Relaxed structures: Fm-3m HfN(100) on I4/mmm Pa(101)

4 cells of HfN(100) on 4 of Pa(101), with [011] along [1-1-1]; the film is strained by −0.1% and −3.2% in the plane and +0.7% along its normal. The learned potential PET-MAD placed the film on the substrate, for up to three pairs of terminations. DFT then relaxed up to 6 Å on each side of the interface, with the rest of the substrate held and the rest of the film rigid, and the same atoms of each slab alone.

The interface (24 Hf, 24 N and 20 Pa atoms), relaxed in r2SCAN+rVV10:
68
Lattice="3.1901 0 0 -0.0195 12.3602 0 0 0 38.4" pbc="T T F"
Pa 2.73 2.154 7.171
Pa 0.332 5.244 7.171
Pa 1.125 8.334 7.171
Pa 1.918 11.424 7.171
Pa 0.837 0.663 9.587
Pa 1.629 3.753 9.587
Pa 2.422 6.843 9.587
Pa 0.025 9.933 9.587
Pa 3.171 2.46 12.089
Pa 0.773 5.55 12.089
Pa 1.566 8.64 12.089
Pa 2.358 11.73 12.089
Pa 0.415 10.529 14.515
Pa 1.696 1.22 14.583
Pa 2.578 4.25 14.576
Pa 0.035 7.358 14.577
Pa 1.475 2.85 17.107
Pa 1.65 5.907 17.101
Pa 1.706 9.014 17.123
Pa 1.641 12.022 17.126
Hf 0.025 1.274 19.539
Hf 0.022 4.37 19.572
Hf 0.05 7.452 19.576
Hf 0.044 10.538 19.587
N 1.611 2.821 19.75
N 1.634 5.909 19.758
N 1.645 8.996 19.766
N 1.621 12.089 19.755
N 0.038 1.273 21.905
Hf 1.629 2.817 21.946
N 0.034 4.362 21.904
N 0.036 7.452 21.906
N 0.031 10.545 21.913
Hf 1.62 12.091 21.948
Hf 1.63 5.907 21.957
Hf 1.63 8.997 21.961
Hf 0.04 1.274 24.224
N 1.633 2.817 24.229
Hf 0.036 4.362 24.222
N 1.63 5.907 24.236
Hf 0.034 7.453 24.223
N 1.626 8.999 24.238
Hf 0.029 10.544 24.224
N 1.619 12.09 24.23
N 0.043 1.274 26.494
Hf 1.635 2.819 26.494
N 0.038 4.364 26.494
Hf 1.63 5.909 26.494
N 0.033 7.454 26.494
Hf 1.625 8.999 26.494
N 0.028 10.544 26.494
Hf 1.621 12.089 26.494
Hf 0.043 1.272 28.757
N 1.638 2.818 28.771
Hf 0.038 4.362 28.757
N 1.633 5.908 28.771
Hf 0.033 7.452 28.757
N 1.628 8.998 28.771
Hf 0.029 10.542 28.757
N 1.623 12.088 28.771
Hf 1.64 2.818 30.927
Hf 1.635 5.909 30.927
Hf 1.63 8.999 30.927
Hf 1.625 12.089 30.927
N 0.048 1.274 31.145
N 0.043 4.364 31.145
N 0.038 7.454 31.145
N 0.034 10.544 31.145

The slab of I4/mmm Pa(101) alone (20 Pa atoms), relaxed in r2SCAN+rVV10:
20
Lattice="3.1901 0 0 -0.0195 12.3602 0 0 0 23.04" pbc="T T F"
Pa 2.73 2.154 6.535
Pa 0.332 5.244 6.535
Pa 1.125 8.334 6.535
Pa 1.918 11.424 6.535
Pa 0.837 0.663 8.951
Pa 1.629 3.753 8.951
Pa 2.422 6.843 8.951
Pa 0.025 9.933 8.951
Pa 3.171 2.46 11.452
Pa 0.773 5.55 11.452
Pa 1.566 8.64 11.452
Pa 2.358 11.73 11.452
Pa 1.597 1.259 13.916
Pa 2.445 4.359 13.907
Pa 0.067 7.445 13.917
Pa 0.869 10.524 13.892
Pa 0.707 2.991 16.206
Pa 1.534 6.081 16.215
Pa 2.846 12.248 16.242
Pa 2.562 9.215 16.293

The strained slab of Fm-3m HfN(100) alone (24 Hf and 24 N atoms), relaxed in r2SCAN+rVV10:
48
Lattice="3.1901 0 0 -0.0195 12.3602 0 0 0 25.6" pbc="T T F"
N 1.532 2.594 7.036
N 1.527 5.684 7.036
N 1.522 8.774 7.036
N 1.517 11.864 7.036
Hf 3.129 1.049 7.233
Hf 3.125 4.139 7.233
Hf 3.12 7.229 7.233
Hf 3.115 10.319 7.233
N 3.129 1.049 9.353
Hf 1.532 2.594 9.425
N 3.124 4.139 9.353
Hf 1.527 5.684 9.425
N 3.119 7.229 9.353
Hf 1.522 8.774 9.425
N 3.115 10.32 9.353
Hf 1.517 11.865 9.425
Hf 3.129 1.05 11.602
Hf 3.124 4.14 11.602
Hf 3.119 7.23 11.602
Hf 3.115 10.32 11.602
N 1.532 2.595 11.71
N 1.527 5.685 11.71
N 1.522 8.775 11.71
N 1.517 11.865 11.71
N 3.129 1.05 13.93
Hf 1.532 2.595 13.93
N 3.124 4.14 13.93
Hf 1.527 5.685 13.93
N 3.119 7.23 13.93
Hf 1.522 8.775 13.93
N 3.115 10.32 13.93
Hf 1.517 11.865 13.93
Hf 3.13 1.048 16.192
N 1.535 2.594 16.206
Hf 3.125 4.138 16.192
N 1.53 5.684 16.206
Hf 3.12 7.228 16.192
N 1.525 8.774 16.206
Hf 3.115 10.318 16.192
N 1.52 11.864 16.206
Hf 1.536 2.595 18.362
Hf 1.531 5.684 18.362
Hf 1.526 8.775 18.362
Hf 1.521 11.865 18.362
N 3.135 1.05 18.58
N 3.13 4.14 18.58
N 3.125 7.23 18.58
N 3.12 10.32 18.58
